Relaxed surfaces of Ge23Hg4 (Pm-3n)

Miller indices refer to the conventional cell with roughly a = 10.6 Å. A slab's termination, or an adsorbate's site, needn't be the most stable one. Unless it was free, the lattice is the bulk crystal's, which may come from another functional.

A (111) slab (92 Ge and 16 Hg atoms), relaxed in r2SCAN with the first 45 atoms held:
108
Lattice="15.0901 0 0 7.545 13.0684 0 0 0 27.1033" pbc="T T F"
Ge 2.777 1.603 11.605
Ge 12.313 1.603 11.605
Ge 15.978 3.191 11.64
Ge 7.545 9.862 11.605
Ge 9.864 10.704 11.64
Ge 19.428 12.242 11.64
Hg 13.204 5.445 12.012
Ge 16.976 5.445 12.012
Ge 11.318 8.712 12.012
Hg 18.863 8.712 12.012
Hg 13.204 11.979 12.012
Ge 16.976 11.979 12.012
Ge 8.433 1.165 12.383
Ge 4.768 2.753 12.418
Ge 10.322 2.753 12.418
Ge 4.338 5.182 12.383
Ge 9.864 6.721 12.383
Ge 7.545 7.563 12.418
Ge 14.202 2.165 13.09
Ge 21.204 11.217 13.09
Ge 9.864 12.755 13.09
Ge 15.09 8.712 13.23
Hg 7.545 4.356 13.552
Ge 0 0 13.873
Ge 15.978 6.547 14.013
Ge 12.771 9.026 14.013
Ge 16.521 10.564 14.013
Ge 7.545 1.149 14.685
Ge 5.226 1.992 14.72
Ge 10.752 3.53 14.72
Ge 4.768 5.96 14.685
Ge 10.322 5.96 14.685
Ge 6.657 7.547 14.72
Ge 3.773 0 15.092
Hg 11.318 0 15.092
Hg 1.886 3.267 15.092
Ge 13.204 3.267 15.092
Ge 5.659 9.801 15.092
Hg 9.431 9.801 15.092
Ge 14.202 5.522 15.463
Ge 12.313 7.109 15.498
Ge 17.867 7.109 15.498
Ge 18.297 9.538 15.463
Ge 12.771 11.077 15.463
Ge 15.09 11.919 15.498
Ge 0 0 6.613
Ge 13.21 0.325 8.238
Ge 1.222 1.466 8.238
Ge 8.204 11.277 8.238
Ge 15.169 5.609 8.272
Ge 12.363 10.195 8.272
Ge 17.738 10.332 8.272
Ge 5.834 1.165 8.676
Ge 11.164 4.47 8.676
Ge 5.637 7.433 8.676
Hg 9.507 1.088 8.886
Hg 3.734 4.291 8.886
Hg 9.394 7.689 8.886
Ge 3.369 0.777 9.343
Ge 12.733 2.529 9.343
Ge 15.079 3.353 9.327
Ge 12.971 6.054 9.32
Ge 18.451 8.206 9.32
Ge 6.533 9.763 9.343
Ge 10.454 11.401 9.327
Ge 19.737 11.383 9.327
Ge 13.848 11.877 9.32
Ge 16.479 6.835 10.004
Ge 12.77 8.448 10.004
Ge 16.021 10.854 10.004
Hg 0 0 10.514
Ge 7.545 4.356 10.792
Ge 15.09 8.712 10.789
Ge 6.621 2.086 10.899
Ge 9.973 4.691 10.899
Ge 6.041 6.291 10.899
Ge 9.046 2.423 16.206
Ge 5.121 4.022 16.206
Ge 8.468 6.623 16.206
Ge 0 0 16.311
Ge 7.545 4.356 16.312
Hg 15.09 8.712 16.608
Ge 2.321 0.277 17.083
Ge 13.689 1.871 17.083
Ge 6.625 10.92 17.083
Ge 11.713 0.522 17.77
Ge 2.141 2.663 17.77
Ge 15.093 5.378 17.79
Ge 17.447 6.185 17.764
Ge 11.723 7.935 17.764
Ge 8.781 9.883 17.77
Ge 12.201 10.377 17.79
Ge 17.976 10.382 17.79
Ge 16.1 12.017 17.764
Hg 5.698 1.01 18.213
Hg 11.366 4.43 18.213
Hg 5.57 7.629 18.213
Ge 9.443 1.281 18.43
Ge 3.933 4.25 18.43
Ge 9.259 7.538 18.43
Ge 15.02 3.08 18.807
Ge 20.003 11.468 18.807
Ge 10.247 11.589 18.807
Ge 13.863 7.254 18.887
Ge 16.967 8.379 18.887
Ge 14.44 10.504 18.887
Hg 0 0 19.92
Ge 15.09 8.712 20.517

A (110) slab (92 Ge and 16 Hg atoms), relaxed in r2SCAN:
108
Lattice="10.6703 0 0 0 15.0901 0 0 0 29.2301" pbc="T T F"
Ge 2.668 11.318 6.874
Hg 2.668 3.773 7.125
Hg 4.269 8.909 7.325
Hg 1.066 13.726 7.325
Ge 5.388 1.604 7.365
Ge 10.617 5.941 7.365
Ge 6.967 0.015 8.46
Ge 9.039 7.53 8.46
Ge 1.447 7.576 8.483
Ge 1.169 10.079 8.523
Ge 9.29 10.056 8.533
Ge 4.166 12.556 8.523
Ge 6.716 12.579 8.533
Ge 3.888 15.06 8.483
Ge 0.06 1.688 8.569
Ge 5.275 5.857 8.569
Ge 5.351 3.31 9.293
Ge 10.655 4.235 9.293
Ge 2.033 0.904 9.997
Ge 8.747 0.902 10
Ge 3.302 6.641 9.997
Ge 7.259 6.643 10
Ge 3.411 2.806 10.807
Ge 7.303 2.774 10.802
Ge 1.924 4.739 10.807
Ge 8.703 4.771 10.802
Hg 5.395 0.007 10.898
Hg 10.611 7.538 10.898
Ge 1.942 10.346 10.859
Ge 8.688 10.323 10.912
Ge 3.393 12.289 10.859
Ge 7.317 12.312 10.912
Ge 3.258 8.447 11.73
Ge 2.077 14.188 11.73
Ge 7.353 8.431 11.754
Ge 8.652 14.204 11.754
Ge 0.001 10.74 12.315
Ge 5.334 11.895 12.315
Hg 0.044 1.893 12.658
Hg 5.291 5.652 12.658
Ge 5.31 9.436 12.727
Ge 0.025 13.199 12.727
Ge 6.602 2.344 13.139
Ge 4.09 2.354 13.14
Ge 1.246 5.191 13.14
Ge 9.403 5.201 13.139
Ge 3.405 0.014 13.601
Ge 7.305 0.014 13.618
Ge 1.93 7.531 13.601
Ge 8.7 7.531 13.618
Ge 10.654 8.971 14.077
Ge 5.351 13.664 14.077
Ge 2.668 3.773 14.616
Ge 8.003 3.773 14.615
Hg 2.668 11.318 14.608
Hg 8.003 11.318 14.622
Ge 5.319 8.971 15.153
Ge 0.016 13.664 15.153
Ge 1.97 0.014 15.612
Ge 8.741 0.014 15.629
Ge 3.365 7.531 15.612
Ge 7.265 7.531 15.629
Ge 1.267 2.344 16.091
Ge 9.425 2.354 16.09
Ge 4.068 5.201 16.091
Ge 6.581 5.191 16.09
Ge 10.646 9.436 16.503
Ge 5.36 13.199 16.503
Hg 5.379 1.893 16.573
Hg 10.627 5.652 16.573
Ge 5.336 10.74 16.915
Ge -0.001 11.895 16.915
Ge 2.018 8.431 17.476
Ge 8.593 8.447 17.5
Ge 3.317 14.204 17.476
Ge 7.412 14.188 17.5
Hg 0.06 0.007 18.332
Hg 5.276 7.538 18.332
Ge 3.353 10.323 18.318
Ge 1.982 12.312 18.318
Ge 1.968 2.774 18.428
Ge 8.746 2.806 18.423
Ge 7.26 4.739 18.423
Ge 3.368 4.771 18.428
Ge 7.277 10.346 18.371
Ge 8.728 12.289 18.371
Ge 3.412 0.902 19.23
Ge 7.368 0.904 19.233
Ge 1.924 6.643 19.23
Ge 8.637 6.641 19.233
Ge 0.015 3.31 19.937
Ge 5.32 4.235 19.937
Ge 5.395 1.688 20.661
Ge 10.61 5.857 20.661
Ge 6.782 7.576 20.747
Ge 3.954 10.056 20.697
Ge 6.504 10.079 20.707
Ge 1.381 12.579 20.697
Ge 9.501 12.556 20.707
Ge 9.223 15.06 20.747
Ge 1.632 0.015 20.77
Ge 3.703 7.53 20.77
Ge 0.053 1.604 21.865
Ge 5.282 5.941 21.865
Hg 9.604 8.909 21.905
Hg 6.402 13.726 21.905
Hg 8.003 3.773 22.105
Ge 8.003 11.318 22.356

A (111) slab (92 Ge and 16 Hg atoms), relaxed in r2SCAN with the first 44 atoms held:
108
Lattice="15.0901 0 0 7.545 13.0684 0 0 0 25.7887" pbc="T T F"
Hg 15.09 8.712 10.612
Ge 7.545 4.356 10.933
Ge 12.771 0.313 11.073
Ge 1.431 1.852 11.073
Ge 8.433 10.903 11.073
Ge 15.09 5.505 11.746
Ge 12.313 10.316 11.746
Ge 17.867 10.316 11.746
Ge 12.771 6.348 11.78
Ge 18.297 7.886 11.78
Ge 14.202 11.903 11.78
Ge 5.659 1.089 12.152
Hg 9.431 1.089 12.152
Hg 3.773 4.356 12.152
Ge 11.318 4.356 12.152
Ge 5.659 7.623 12.152
Hg 9.431 7.623 12.152
Ge 3.207 0.826 12.524
Ge 12.771 2.365 12.524
Ge 6.657 9.878 12.524
Ge 15.09 3.207 12.558
Ge 10.322 11.465 12.558
Ge 19.858 11.465 12.558
Ge 16.521 6.861 13.23
Ge 12.771 8.399 13.23
Ge 15.978 10.877 13.23
Ge 7.545 4.356 13.371
Hg 0 0 13.692
Ge 15.09 8.712 14.013
Ge 6.657 2.191 14.153
Ge 9.864 4.67 14.153
Ge 6.114 6.208 14.153
Ge 2.777 1.603 14.826
Ge 12.313 1.603 14.826
Ge 7.545 9.862 14.826
Ge 15.978 3.191 14.86
Ge 9.864 10.704 14.86
Ge 19.428 12.242 14.86
Hg 13.204 5.445 15.232
Ge 16.976 5.445 15.232
Ge 11.318 8.712 15.232
Hg 18.863 8.712 15.232
Hg 13.204 11.979 15.232
Ge 16.976 11.979 15.232
Hg 14.533 3.988 6.797
Hg 19.46 10.592 6.797
Hg 11.278 11.557 6.797
Ge 12.768 0.011 6.924
Ge 1.171 2.006 6.924
Ge 8.697 11.052 6.924
Hg 7.545 4.356 7.201
Ge 15.09 8.712 7.803
Ge 0 0 7.872
Ge 14.221 6.399 7.966
Ge 17.528 9.116 7.966
Ge 13.521 10.621 7.966
Ge 7.492 1.254 8.449
Ge 10.258 5.861 8.449
Ge 4.885 5.953 8.449
Ge 11.371 0.036 9.052
Ge 1.891 3.203 9.052
Ge 9.374 9.829 9.052
Ge 9.645 1.76 9.447
Ge 4.246 3.836 9.447
Ge 12.26 6.988 9.393
Ge 17.999 7.124 9.393
Ge 8.744 7.473 9.447
Ge 15.012 12.025 9.393
Ge 16.049 5.541 9.46
Ge 11.864 9.468 9.46
Ge 17.357 11.128 9.46
Ge 6.17 2.466 10.16
Ge 9.869 4.11 10.16
Ge 6.596 6.492 10.16
Ge 0 0 10.356
Ge 8.409 1.13 15.577
Ge 4.319 5.221 15.577
Ge 9.907 6.717 15.577
Ge 4.79 2.77 15.739
Ge 10.296 2.764 15.739
Ge 7.549 7.535 15.739
Ge 14.176 2.275 16.296
Ge 21.121 11.14 16.296
Ge 9.972 12.722 16.296
Ge 15.09 8.712 16.445
Ge 0 0 16.49
Ge 16.047 6.588 17.251
Ge 12.772 8.946 17.251
Ge 16.451 10.603 17.251
Hg 7.545 4.356 17.405
Ge 7.101 0.692 17.716
Ge 10.94 5.804 17.716
Ge 4.594 6.573 17.716
Ge 4.088 0.049 18.085
Ge 13.004 3.516 18.085
Ge 13.881 5.756 18.149
Ge 18.255 9.143 18.149
Ge 5.543 9.503 18.085
Ge 13.135 11.237 18.149
Ge 5.231 2.288 18.198
Ge 10.493 3.386 18.198
Ge 6.911 7.394 18.198
Hg 11.26 0.036 18.319
Hg 1.946 3.299 18.319
Hg 9.429 9.733 18.319
Ge 17.68 6.942 19.143
Ge 12.262 7.354 19.143
Ge 15.328 11.841 19.143

A (211) slab (138 Ge and 24 Hg atoms), relaxed in r2SCAN with the first 60 atoms held:
162
Lattice="15.0901 0 0 0 18.4815 0 0 0 27.2084" pbc="T T F"
Ge 10.752 8.072 11.426
Ge 4.338 17.313 11.426
Ge 0 4.214 11.749
Hg 1.886 7.701 11.689
Ge 13.204 7.701 11.689
Ge 0 13.455 11.749
Ge 1.886 16.941 11.689
Hg 13.204 16.941 11.689
Ge 14.202 1.912 11.765
Ge 0.888 11.153 11.765
Ge 4.768 1.134 12.203
Ge 10.322 1.134 12.203
Ge 4.768 10.375 12.203
Ge 10.322 10.375 12.203
Ge 8.976 6.622 12.452
Ge 6.114 15.863 12.452
Ge 2.319 4.249 12.592
Ge 12.771 13.489 12.592
Ge 0.888 0.461 12.791
Ge 8.433 2.619 12.765
Ge 14.202 9.702 12.791
Ge 6.657 11.86 12.765
Ge 5.226 8.072 12.964
Ge 9.864 17.313 12.964
Ge 13.659 5.699 13.104
Ge 1.431 14.94 13.104
Ge 2.777 1.946 13.353
Ge 12.313 1.946 13.353
Ge 2.777 11.187 13.353
Ge 12.313 11.187 13.353
Ge 6.657 1.168 13.791
Ge 7.545 8.107 13.807
Ge 8.433 10.409 13.791
Ge 7.545 17.348 13.807
Hg 5.659 4.62 13.867
Ge 9.431 4.62 13.867
Ge 5.659 13.861 13.867
Hg 9.431 13.861 13.867
Ge 11.883 4.249 14.13
Ge 3.207 13.489 14.13
Ge 2.319 5.699 14.643
Ge 12.771 14.94 14.643
Hg 0 3.08 14.956
Ge 0 6.482 14.956
Ge 3.773 7.701 14.956
Hg 11.318 7.701 14.956
Ge 0 8.92 14.956
Hg 0 12.321 14.956
Ge 0 15.722 14.956
Hg 3.773 16.941 14.956
Ge 11.318 16.941 14.956
Ge 0 18.16 14.956
Ge 12.771 0.461 15.269
Ge 2.319 9.702 15.269
Ge 3.207 1.912 15.782
Ge 11.883 11.153 15.782
Ge 5.659 1.54 16.045
Hg 9.431 1.54 16.045
Hg 5.659 10.781 16.045
Ge 9.431 10.781 16.045
Ge 6.727 7.883 7.08
Ge 5.603 13.738 7.065
Hg 9.071 13.975 7.195
Hg 5.658 4.693 7.386
Hg 11.72 12.306 7.532
Ge 12.318 16.502 7.532
Ge 12.184 6.931 7.604
Ge 2.783 7.337 7.553
Ge 1.281 12.583 7.839
Ge 13.465 3.512 7.891
Ge 2.736 16.376 7.87
Ge 7.369 1.2 7.961
Ge 4.882 1.413 8.044
Ge 7.562 10.054 7.965
Ge 3.314 14.006 8.004
Ge 8.226 17.367 7.977
Ge 10.365 4.937 8.227
Ge 9.99 10.483 8.227
Ge 6.407 15.755 8.434
Ge 8.542 6.729 8.477
Ge 6.061 11.901 8.737
Ge 12.759 14.347 8.686
Ge 9.186 2.712 8.823
Ge 4.846 8.053 8.813
Ge 4.658 17.481 8.912
Ge 2.226 5.475 8.967
Ge 10.504 8.16 8.968
Ge 1.12 8.394 8.998
Ge 10.466 17.281 8.983
Ge 13.835 17.666 9.042
Hg 1.814 1.705 9.275
Ge 14.944 4.887 9.403
Ge 14.014 7.183 9.37
Ge 0.027 14.121 9.373
Ge 0.882 16.464 9.447
Ge 13.277 1.578 9.5
Ge 1.877 10.758 9.507
Ge 4.341 10.354 9.745
Ge 10.828 1.124 9.787
Ge 5.23 2.619 10.246
Ge 9.84 11.873 10.326
Hg 7.492 0.008 10.599
Ge 7.574 3.445 10.591
Ge 7.563 5.895 10.586
Hg 7.561 9.213 10.589
Ge 7.519 12.656 10.593
Ge 7.504 15.088 10.568
Ge 3.829 4.667 10.691
Ge 11.301 13.897 10.657
Hg 11.277 4.719 10.833
Hg 3.764 13.79 10.766
Ge 5.247 6.682 10.881
Ge 9.85 15.866 10.927
Ge 8.458 5.003 16.086
Ge 7.573 7.282 16.094
Ge 6.682 14.223 16.112
Ge 7.559 16.528 16.12
Ge 12.306 4.231 16.579
Ge 2.792 13.498 16.576
Ge 2.75 4.241 16.68
Ge 12.24 13.507 16.671
Ge 1.476 0.424 16.817
Ge 13.606 9.653 16.817
Ge 5.254 7.229 16.881
Ge 9.875 16.467 16.946
Ge 6.685 3.558 17.018
Ge 8.49 12.814 17.126
Ge 14.213 5.756 17.167
Ge 0.885 15.015 17.168
Ge 12.717 1.898 17.316
Ge 2.308 11.175 17.26
Ge 8.945 8.803 17.475
Ge 6.169 18.069 17.485
Ge 0.053 2.299 17.589
Ge 14.973 11.568 17.608
Ge 10.3 5.053 17.687
Ge 10.987 7.427 17.746
Ge 4.81 14.289 17.725
Ge 4.146 16.663 17.715
Ge 4.839 4.975 17.81
Ge 10.33 14.27 18.173
Hg 13.226 16.956 18.35
Ge 9.561 0.044 18.391
Ge 0.913 4.445 18.403
Hg 1.908 7.753 18.367
Ge 14.138 13.735 18.361
Ge 1.849 17.027 18.429
Ge 13.289 7.77 18.457
Ge 5.515 9.132 18.455
Ge 7.095 11.698 18.92
Ge 4.04 10.966 18.981
Ge 9.771 3.135 19.141
Ge 7.36 2.775 19.307
Hg 11.195 11.123 19.308
Ge 11.442 1.318 19.404
Hg 3.772 1.962 19.455
Ge 7.385 0.24 19.571
Ge 7.725 9.359 19.603
Hg 7.619 15.421 19.716
Ge 5.211 12.997 19.896
Ge 5.539 4.368 20.233
Hg 6.984 6.616 20.164

A (100) slab (46 Ge and 8 Hg atoms), relaxed in r2SCAN with the first 21 atoms held:
54
Lattice="10.6703 0 0 0 10.6703 0 0 0 23.5543" pbc="T T F"
Hg 5.335 0 9.738
Ge 0 5.335 9.738
Ge 1.256 0 10.35
Ge 9.414 0 10.35
Ge 3.371 3.371 10.441
Ge 7.299 3.371 10.441
Ge 3.371 7.299 10.441
Ge 7.299 7.299 10.441
Ge 2.055 5.335 11.149
Ge 8.615 5.335 11.149
Ge 2.668 0 12.405
Ge 8.003 0 12.405
Ge 4.079 2.055 12.405
Ge 6.591 2.055 12.405
Hg 0 2.668 12.405
Hg 5.335 5.335 12.405
Hg 0 8.003 12.405
Ge 4.079 8.615 12.405
Ge 6.591 8.615 12.405
Ge 2.055 5.335 13.661
Ge 8.615 5.335 13.661
Hg 0 0 6.624
Ge 5.335 2.82 6.853
Ge 5.335 7.85 6.853
Hg 2.364 5.335 7.009
Hg 8.306 5.335 7.009
Ge 3.626 1.217 7.607
Ge 7.044 1.217 7.607
Ge 3.626 9.453 7.607
Ge 7.044 9.453 7.607
Ge 0 3.397 8.146
Ge 0 7.274 8.146
Ge 1.854 2.017 9.069
Ge 8.817 2.017 9.069
Ge 5.335 4.073 9.069
Ge 5.335 6.597 9.069
Ge 1.854 8.653 9.069
Ge 8.817 8.653 9.069
Ge 1.236 0 14.41
Ge 9.434 0 14.41
Ge 3.499 3.427 14.378
Ge 7.172 3.427 14.378
Ge 3.499 7.244 14.378
Ge 7.172 7.244 14.378
Ge 0 5.335 15.137
Hg 5.335 0 15.237
Ge 1.629 2.229 15.379
Ge 9.042 2.229 15.379
Ge 1.629 8.442 15.379
Ge 9.042 8.442 15.379
Ge 5.335 4.03 15.988
Ge 5.335 6.64 15.988
Ge 0 3.361 16.76
Ge 0 7.309 16.76

A (210) slab (138 Ge and 24 Hg atoms), relaxed in r2SCAN with the first 58 atoms held:
162
Lattice="10.6703 0 0 0 23.8595 0 0 0 28.1251" pbc="T T F"
Ge 1.964 2.137 11.511
Ge 8.707 2.137 11.511
Ge 4.079 10.463 11.842
Ge 6.591 10.463 11.842
Ge 3.371 12.808 12.141
Ge 7.299 12.808 12.141
Ge 5.335 14.302 12.185
Hg 0 4.772 12.39
Hg 0 10.737 12.39
Hg 2.668 16.702 12.39
Hg 8.003 16.702 12.39
Hg 0 22.667 12.39
Ge 5.335 19.102 12.594
Ge 3.371 20.595 12.638
Ge 7.299 20.595 12.638
Ge 4.079 22.94 12.937
Ge 6.591 22.94 12.937
Ge 1.964 7.407 13.268
Ge 8.707 7.407 13.268
Ge 3.28 5.334 13.513
Ge 7.39 5.334 13.513
Hg 5.335 2.386 13.582
Ge 0 14.316 13.582
Ge 0 18.744 13.666
Ge 1.256 1.838 13.856
Ge 9.414 1.838 13.856
Ge 3.371 9.295 13.897
Ge 7.299 9.295 13.897
Ge 2.055 13.053 14.214
Ge 8.615 13.053 14.214
Ge 5.335 15.425 14.432
Ge 1.964 19.966 14.527
Ge 8.707 19.966 14.527
Ge 2.668 0 14.775
Ge 8.003 0 14.775
Ge 5.335 5.965 14.775
Ge 0 7.362 14.761
Hg 5.335 11.93 14.775
Ge 0 16.497 14.79
Ge 5.335 17.895 14.775
Ge 1.964 3.894 15.024
Ge 8.707 3.894 15.024
Ge 5.335 8.434 15.119
Ge 2.055 10.806 15.337
Ge 8.615 10.806 15.337
Ge 3.371 14.564 15.654
Ge 7.299 14.564 15.654
Ge 1.256 22.021 15.695
Ge 9.414 22.021 15.695
Ge 0 5.115 15.885
Ge 0 9.544 15.968
Ge 3.28 18.526 16.038
Ge 7.39 18.526 16.038
Hg 5.335 21.474 15.968
Ge 1.964 16.453 16.283
Ge 8.707 16.453 16.283
Ge 4.079 0.919 16.614
Ge 6.591 0.919 16.614
Ge 4.071 20.007 6.926
Ge 6.599 20.007 6.926
Ge 5.335 0.353 7.212
Hg 0 13.848 7.313
Ge 5.335 4.558 7.593
Hg 0 8.253 7.628
Hg 0 20.017 7.576
Hg 2.581 2.417 7.704
Hg 8.089 2.417 7.704
Ge 4.029 8.836 7.815
Ge 6.642 8.836 7.815
Ge 3.81 22.297 7.802
Ge 6.861 22.297 7.802
Ge 3.864 6.434 8.246
Ge 6.807 6.434 8.246
Ge 0 0.007 8.349
Ge 3.401 14.73 8.542
Ge 7.27 14.73 8.542
Hg 5.335 12.003 8.742
Ge 2.241 16.778 9.068
Ge 8.429 16.778 9.068
Ge 3.368 18.935 9.066
Ge 7.302 18.935 9.066
Ge 0 4.364 9.503
Ge 1.962 22.641 9.483
Ge 8.708 22.641 9.483
Ge 5.335 1.113 9.644
Ge 1.21 11.332 9.652
Ge 9.461 11.332 9.652
Ge 2.05 5.707 9.761
Ge 8.62 5.707 9.761
Ge 2.784 9.46 9.94
Ge 7.886 9.46 9.94
Ge 0 1.945 10.037
Ge 5.335 3.599 9.975
Ge 5.335 15.542 10.012
Ge 0 16.934 10.063
Hg 5.335 21.432 10.102
Ge 2.009 13.556 10.248
Ge 8.661 13.556 10.248
Ge 5.335 18.06 10.325
Ge 2.036 20.379 10.565
Ge 8.635 20.379 10.565
Ge 3.37 0.252 10.896
Ge 7.3 0.252 10.896
Ge 1.262 7.726 10.917
Ge 9.408 7.726 10.917
Ge 0 14.692 11.129
Hg 5.335 7.195 11.237
Ge 0 19.124 11.216
Ge 3.307 4.21 11.279
Ge 7.364 4.21 11.279
Ge 3.394 3.278 16.912
Ge 7.277 3.278 16.912
Ge 5.335 4.777 16.989
Hg 0 12.987 17.049
Hg 0 1.232 17.066
Hg 0 19.095 17.109
Hg 2.778 7.142 17.298
Hg 7.892 7.142 17.298
Ge 5.335 9.499 17.361
Ge 3.41 11.039 17.402
Ge 7.261 11.039 17.402
Ge 4.073 13.423 17.744
Ge 6.597 13.423 17.744
Ge 1.941 21.75 18.048
Ge 8.729 21.75 18.048
Ge 3.212 19.647 18.235
Ge 7.459 19.647 18.235
Ge 0 4.831 18.332
Ge 0 9.204 18.424
Hg 5.335 16.689 18.525
Ge 1.266 16.029 18.633
Ge 9.404 16.029 18.633
Ge 3.399 23.627 18.66
Ge 7.271 23.627 18.66
Ge 5.335 20.736 18.845
Ge 2.083 3.633 18.969
Ge 8.588 3.633 18.969
Ge 5.335 5.743 19.334
Ge 2.006 10.343 19.29
Ge 8.664 10.343 19.29
Ge 0 6.989 19.512
Ge 1.507 18.356 19.497
Ge 9.164 18.356 19.497
Ge 1.649 1.272 19.573
Ge 9.021 1.272 19.573
Ge 5.335 8.306 19.558
Ge 0 21.752 19.619
Ge 1.246 12.642 19.702
Ge 9.425 12.642 19.702
Ge 2.893 14.443 19.772
Ge 7.777 14.443 19.772
Ge 5.335 22.874 20.088
Ge 2.309 6.98 20.365
Ge 8.361 6.98 20.365
Hg 5.335 2.242 20.719
Ge 3.413 4.832 20.717
Ge 7.257 4.832 20.717
Hg 5.335 11.97 20.791
Ge 0 0.092 20.932
Ge 3.371 9.088 20.966
Ge 7.3 9.088 20.966
Ge 0 19.609 21.012

A (210) slab (138 Ge and 24 Hg atoms), relaxed in r2SCAN with the first 58 atoms held:
162
Lattice="10.6703 0 0 0 23.8595 0 0 0 28.1251" pbc="T T F"
Ge 1.964 2.137 11.511
Ge 8.707 2.137 11.511
Ge 4.079 10.463 11.842
Ge 6.591 10.463 11.842
Ge 3.371 12.808 12.141
Ge 7.299 12.808 12.141
Ge 5.335 14.302 12.185
Hg 0 4.772 12.39
Hg 0 10.737 12.39
Hg 2.668 16.702 12.39
Hg 8.003 16.702 12.39
Hg 0 22.667 12.39
Ge 5.335 19.102 12.594
Ge 3.371 20.595 12.638
Ge 7.299 20.595 12.638
Ge 4.079 22.94 12.937
Ge 6.591 22.94 12.937
Ge 1.964 7.407 13.268
Ge 8.707 7.407 13.268
Ge 3.28 5.334 13.513
Ge 7.39 5.334 13.513
Hg 5.335 2.386 13.582
Ge 0 14.316 13.582
Ge 0 18.744 13.666
Ge 1.256 1.838 13.856
Ge 9.414 1.838 13.856
Ge 3.371 9.295 13.897
Ge 7.299 9.295 13.897
Ge 2.055 13.053 14.214
Ge 8.615 13.053 14.214
Ge 5.335 15.425 14.432
Ge 1.964 19.966 14.527
Ge 8.707 19.966 14.527
Ge 2.668 0 14.775
Ge 8.003 0 14.775
Ge 5.335 5.965 14.775
Ge 0 7.362 14.761
Hg 5.335 11.93 14.775
Ge 0 16.497 14.79
Ge 5.335 17.895 14.775
Ge 1.964 3.894 15.024
Ge 8.707 3.894 15.024
Ge 5.335 8.434 15.119
Ge 2.055 10.806 15.337
Ge 8.615 10.806 15.337
Ge 3.371 14.564 15.654
Ge 7.299 14.564 15.654
Ge 1.256 22.021 15.695
Ge 9.414 22.021 15.695
Ge 0 5.115 15.885
Ge 0 9.544 15.968
Ge 3.28 18.526 16.038
Ge 7.39 18.526 16.038
Hg 5.335 21.474 15.968
Ge 1.964 16.453 16.283
Ge 8.707 16.453 16.283
Ge 4.079 0.919 16.614
Ge 6.591 0.919 16.614
Ge 4.065 19.996 6.913
Ge 6.605 19.996 6.913
Ge 5.335 0.345 7.22
Hg 0 13.902 7.297
Ge 5.335 4.553 7.596
Hg 0 8.214 7.618
Hg 0 20.043 7.566
Hg 2.586 2.407 7.702
Hg 8.084 2.407 7.702
Ge 4.029 8.835 7.82
Ge 6.641 8.835 7.82
Ge 3.812 22.284 7.803
Ge 6.858 22.284 7.803
Ge 3.864 6.432 8.246
Ge 6.807 6.432 8.246
Ge 0 0.004 8.354
Ge 3.402 14.736 8.548
Ge 7.269 14.736 8.548
Hg 5.335 11.999 8.726
Ge 2.243 16.784 9.071
Ge 8.427 16.784 9.071
Ge 3.369 18.94 9.065
Ge 7.301 18.94 9.065
Ge 0 4.364 9.505
Ge 1.966 22.639 9.483
Ge 8.704 22.639 9.483
Ge 5.335 1.112 9.649
Ge 1.205 11.335 9.636
Ge 9.465 11.335 9.636
Ge 2.049 5.707 9.761
Ge 8.621 5.707 9.761
Ge 2.778 9.463 9.94
Ge 7.892 9.463 9.94
Ge 0 1.946 10.036
Ge 5.335 3.596 9.979
Ge 5.335 15.546 10.015
Ge 0 16.934 10.062
Hg 5.335 21.434 10.1
Ge 2.009 13.552 10.247
Ge 8.661 13.552 10.247
Ge 5.335 18.061 10.323
Ge 2.035 20.38 10.566
Ge 8.635 20.38 10.566
Ge 3.371 0.254 10.897
Ge 7.3 0.254 10.897
Ge 1.261 7.727 10.919
Ge 9.409 7.727 10.919
Ge 0 14.69 11.127
Hg 5.335 7.199 11.233
Ge 0 19.124 11.216
Ge 3.306 4.21 11.281
Ge 7.364 4.21 11.281
Ge 3.393 3.275 16.91
Ge 7.277 3.275 16.91
Ge 5.335 4.772 16.984
Hg 0 12.988 17.045
Hg 0 1.233 17.068
Hg 0 19.089 17.107
Hg 2.772 7.14 17.29
Hg 7.898 7.14 17.29
Ge 5.335 9.502 17.36
Ge 3.408 11.04 17.402
Ge 7.262 11.04 17.402
Ge 4.073 13.424 17.745
Ge 6.598 13.424 17.745
Ge 1.94 21.753 18.049
Ge 8.731 21.753 18.049
Ge 3.21 19.65 18.235
Ge 7.46 19.65 18.235
Ge 0 4.831 18.33
Ge 0 9.2 18.422
Hg 5.335 16.691 18.532
Ge 1.265 16.033 18.633
Ge 9.405 16.033 18.633
Ge 3.401 23.628 18.661
Ge 7.269 23.628 18.661
Ge 5.335 20.739 18.838
Ge 2.079 3.626 18.962
Ge 8.591 3.626 18.962
Ge 5.335 5.747 19.323
Ge 2.006 10.343 19.29
Ge 8.664 10.343 19.29
Ge 0 6.984 19.515
Ge 1.506 18.358 19.501
Ge 9.164 18.358 19.501
Ge 1.649 1.27 19.575
Ge 9.021 1.27 19.575
Ge 5.335 8.306 19.56
Ge 0 21.757 19.623
Ge 1.245 12.642 19.702
Ge 9.426 12.642 19.702
Ge 2.891 14.444 19.772
Ge 7.779 14.444 19.772
Ge 5.335 22.873 20.093
Ge 2.305 6.98 20.375
Ge 8.366 6.98 20.375
Ge 3.416 4.832 20.695
Ge 7.254 4.832 20.695
Hg 5.335 11.956 20.782
Ge 0 0.093 20.94
Hg 5.335 2.241 20.851
Ge 3.369 9.087 20.964
Ge 7.301 9.087 20.964
Ge 0 19.612 21.018
